Relaxed surfaces of SrNi2Ge2 (I4/mmm)

Miller indices refer to the conventional cell with roughly a = 4.2 Å, c = 10.3 Å. A slab's termination, or an adsorbate's site, needn't be the most stable one. Unless it was free, the lattice is the bulk crystal's, which may come from another functional.

A (001) slab with S added as an adsorbate (Ge8Ni8SSr4), relaxed in RPBE with the first 10 atoms held:
21
Lattice="4.2428 4.2428 0 -4.2428 4.2428 0 0 0 24.3954" pbc="T T F"
Ge 0 0 6.556
Ge 0 4.243 6.556
Ni 0 2.121 7.595
Ni -2.121 4.243 7.595
Ni 2.121 4.243 7.595
Ni 0 6.364 7.595
Ge -2.121 2.121 8.704
Ge 2.121 2.121 8.704
Sr 0 0 10.2
Sr 0 4.243 10.2
Ge -2.121 2.121 11.713
Ge 2.121 2.121 11.713
Ni 0 2.075 12.84
Ni -2.168 4.243 12.84
Ni 2.168 4.243 12.84
Ni 0 6.411 12.84
Ge 0 4.243 13.856
Ge 0 0 14.086
Sr -2.121 2.121 15.433
Sr 2.121 2.121 15.433
S 0 4.243 16.41
